Crystal record: Rb4SeS4 (P-43m)

The formula and the starting structure were drawn at random, so another structure may well be more stable.

We optimised the atoms and lattice with plane-wave PBE in VASP, keeping the symmetry. We then ran the hybrid HSE06@PBE (GPAW) and revTPSS (VASP) on the result. For comparison we relaxed it with the machine-learned potential MACE-MPA-0.

The formation energy's elemental references include the S8 molecule.

The crystal is cubic (P-43m). Its primitive cell in POSCAR format:
Rb4SeS4
1.0
4.8252 0 4.8252
4.8252 0 -4.8252
0 6.8239 0
S Se Rb
4 1 4
Direct
0.2942 0.7058 0.7058
0.7058 0.7058 0.2942
0.7058 0.2942 0.7058
0.2942 0.2942 0.2942
0.5 0.5 0.5
0.2177 0.7823 0.2177
0.7823 0.7823 0.7823
0.7823 0.2177 0.2177
0.2177 0.2177 0.7823

Rb has 6 S at 3.41 to 3.57 and 1 Se at 3.34 Å.

At 0 K, PBE finds no imaginary vibration at the zone centre.

Property | Method and value
Band gap (eV) | PBE gives 1.47, HSE06@PBE gives 1.87, revTPSS gives 1.48
Formation energy (eV/atom) | PBE gives −0.673, MACE-MPA-0 gives −0.675
Volume per atom (Å³) | PBE gives 35.31, MACE-MPA-0 gives 35.84
Mean static permittivity | PBE gives 17.2
Bulk modulus (GPa) | PBE gives 13, MACE-MPA-0 gives 13
Harmonic-mean electron mass (m_e) | PBE gives 1.845, revTPSS gives 1.792
Harmonic-mean hole mass (m_e) | revTPSS gives 6.22
Mean electronic permittivity | PBE gives 4.12

In PBE the gap is direct; the valence edge is mainly S p; the conduction edge is mainly S p and Se p.

Computing times, on virtual CPUs of a shared server
Method | k-points | One run
PBE (VASP) | 4×4×4 | not given
revTPSS (VASP) | 4×4×4 | not given
HSE06@PBE (GPAW) | 2×2×2 | 44 s on 2 CPUs
MACE-MPA-0 | n/a | under 1 s on 1 CPU
One run is the wall time to compute the 9-atom cell from scratch, at fixed geometry with those k-points, plus any analysis of its bands, orbitals and charges, which differs between methods.